Relaxed structures: Pm-3m BaSnO3(110) on Pna21 BiInO3(010)

2 cells of BaSnO3(110) on 1 of BiInO3(010), with [1-10] along [100]; the film is strained by +2.4% and +0.9% in the plane and −0.9% along its normal. The learned potential PET-MAD placed the film on the substrate, for up to three pairs of terminations. DFT then relaxed up to 6 Å on each side of the interface, with the rest of the substrate held and the rest of the film rigid, and the same atoms of each slab alone.

The interface (14 Ba, 14 Bi, 14 In, 84 O and 14 Sn atoms), relaxed in r2SCAN+rVV10:
140
Lattice="5.9716 0 0 0 8.3225 0 0 0 53.76" pbc="T T F"
O 4.521 7.03 7.315
O 4.237 1.939 7.459
O 5.772 4.326 7.834
Bi 3.586 3.946 8.019
Bi 3.062 8.303 7.984
In 0.108 2.243 8.43
In 0.149 6.371 8.378
O 0.465 0.245 9.013
O 2.163 6.227 8.974
O 1.917 2.888 9.238
O 4.623 3.124 9.906
O 3.402 0.262 10.162
O 5.121 6.324 10.287
In 3.037 6.462 10.916
In 2.985 2.256 10.975
Bi 0.399 4.254 11.035
Bi 5.676 0.025 11.057
O 2.676 4.474 11.674
O 0.992 2.202 11.88
O 1.297 7.114 12.077
O 4.215 7.118 12.696
O 3.966 2.22 12.892
O 5.694 4.45 13.147
Bi 2.635 0.013 13.797
In 5.971 2.306 13.792
Bi 3.336 4.175 13.782
In 0.001 6.467 13.788
O 0.278 0.289 14.433
O 2.005 6.381 14.687
O 1.757 2.957 14.884
O 4.743 2.957 15.505
O 4.991 6.381 15.701
O 3.264 0.289 15.956
Bi 5.621 0.013 16.592
In 2.985 2.306 16.597
Bi 0.35 4.175 16.606
In 2.987 6.467 16.601
O 2.708 4.45 17.242
O 0.981 2.22 17.496
O 1.229 7.118 17.693
O 4.215 7.118 18.314
O 3.966 2.22 18.511
O 5.694 4.45 18.765
Bi 2.635 0.013 19.415
In 5.971 2.306 19.41
Bi 3.336 4.175 19.401
In 0.001 6.467 19.406
O 0.278 0.289 20.051
O 2.005 6.381 20.305
O 1.757 2.957 20.502
O 4.779 2.943 21.118
O 5.02 6.372 21.312
O 3.33 0.277 21.552
In 3.001 2.296 22.175
In 2.99 6.408 22.207
Bi 5.583 8.293 22.217
Bi 0.373 4.128 22.273
O 2.715 4.406 22.82
O 1.011 2.234 23.139
O 1.344 7.067 23.454
O 4.194 7.096 23.833
O 3.955 2.163 24.058
O 5.652 4.391 24.512
In 5.965 2.243 25.022
In 5.844 6.474 25.016
Bi 3.314 3.967 25.078
Bi 2.534 8.197 25.122
O 0.316 0.243 25.417
O 1.743 2.649 26.301
O 1.8 6.436 26.275
O 4.57 2.692 26.624
O 4.677 6.326 26.742
O 3 0.264 27.717
Sn 3.018 2.353 27.941
Sn 3.058 6.444 27.947
Ba 5.936 0.22 28.003
Ba 0.105 4.42 27.982
O 2.941 4.415 28.191
O 1.476 2.23 29.333
O 1.469 6.592 29.32
O 4.475 2.241 29.43
O 4.445 6.584 29.489
Ba 3.001 0.246 30.849
Sn 0.027 2.313 30.838
O 0.047 4.407 30.798
Sn 0.03 6.503 30.845
O 0.045 0.248 30.915
Ba 3.029 4.407 30.869
O 1.525 2.327 32.286
O 4.51 2.327 32.286
O 1.525 6.488 32.286
O 4.51 6.488 32.286
Ba 0.032 0.246 33.732
O 3.018 0.246 33.732
Sn 3.018 2.327 33.732
Ba 0.032 4.407 33.732
O 3.018 4.407 33.732
Sn 3.018 6.488 33.732
O 1.525 2.327 35.177
O 4.51 2.327 35.177
O 1.525 6.488 35.177
O 4.51 6.488 35.177
O 0.032 0.246 36.623
Ba 3.018 0.246 36.623
Sn 0.032 2.327 36.623
O 0.032 4.407 36.623
Ba 3.018 4.407 36.623
Sn 0.032 6.488 36.623
O 1.525 2.327 38.068
O 4.51 2.327 38.068
O 1.525 6.488 38.068
O 4.51 6.488 38.068
Ba 0.032 0.246 39.514
O 3.018 0.246 39.514
Sn 3.018 2.327 39.514
Ba 0.032 4.407 39.514
O 3.018 4.407 39.514
Sn 3.018 6.488 39.514
O 1.525 2.327 40.959
O 4.51 2.327 40.959
O 1.525 6.488 40.959
O 4.51 6.488 40.959
O 0.054 0.245 42.423
Ba 2.982 0.243 42.367
Sn 0.022 2.326 42.413
O 0.054 4.407 42.423
Ba 2.982 4.404 42.367
Sn 0.022 6.487 42.413
O 4.373 2.326 43.66
O 4.373 6.487 43.66
O 1.364 2.325 44.049
O 1.364 6.486 44.049
Sn 3.076 2.326 45.212
Sn 3.076 6.487 45.212
O 2.73 0.245 45.278
O 2.73 4.406 45.278
Ba 5.833 0.245 45.444
Ba 5.833 4.406 45.444
O 4.585 2.324 46.452
O 4.585 6.485 46.452

The strained slab of Pm-3m BaSnO3(110) alone (14 Ba, 42 O and 14 Sn atoms), relaxed in r2SCAN+rVV10:
70
Lattice="5.9716 0 0 0 8.3225 0 0 0 33.6" pbc="T T F"
O 4.571 2.31 6.973
O 4.57 6.471 6.973
Ba 5.837 0.229 7.963
Ba 5.837 4.391 7.963
O 2.751 0.229 8.162
Sn 3.077 2.31 8.214
O 2.751 4.39 8.162
Sn 3.077 6.471 8.214
O 1.372 2.31 9.387
O 1.372 6.471 9.387
O 4.375 2.31 9.765
O 4.375 6.471 9.765
O 0.046 0.229 11.009
Ba 2.979 0.229 11.049
Sn 0.022 2.31 11.005
O 0.046 4.391 11.009
Ba 2.979 4.39 11.049
Sn 0.022 6.471 11.005
O 1.519 2.31 12.464
O 4.505 2.31 12.464
O 1.519 6.472 12.464
O 4.505 6.472 12.464
Ba 0.026 0.23 13.909
O 3.012 0.23 13.909
Sn 3.012 2.31 13.909
Ba 0.026 4.391 13.909
O 3.012 4.391 13.909
Sn 3.012 6.472 13.909
O 1.519 2.31 15.354
O 4.505 2.31 15.354
O 1.519 6.472 15.354
O 4.505 6.472 15.354
O 0.026 0.23 16.8
Ba 3.012 0.23 16.8
Sn 0.026 2.31 16.8
O 0.026 4.391 16.8
Ba 3.012 4.391 16.8
Sn 0.026 6.472 16.8
O 1.519 2.31 18.245
O 4.505 2.31 18.245
O 1.519 6.472 18.245
O 4.505 6.472 18.245
Ba 0.026 0.23 19.691
O 3.012 0.23 19.691
Sn 3.012 2.31 19.691
Ba 0.026 4.391 19.691
O 3.012 4.391 19.691
Sn 3.012 6.472 19.691
O 1.519 2.31 21.136
O 4.505 2.31 21.136
O 1.519 6.472 21.136
O 4.505 6.472 21.136
Ba 2.976 0.227 22.544
Ba 2.976 4.388 22.544
O 0.048 0.229 22.6
Sn 0.017 2.309 22.59
O 0.048 4.391 22.6
Sn 0.017 6.471 22.59
O 4.367 2.31 23.838
O 4.367 6.471 23.838
O 1.358 2.309 24.226
O 1.358 6.47 24.226
Sn 3.07 2.31 25.389
Sn 3.07 6.471 25.389
O 2.724 0.229 25.455
O 2.724 4.39 25.455
Ba 5.827 0.229 25.621
Ba 5.827 4.39 25.621
O 4.579 2.308 26.629
O 4.579 6.469 26.629
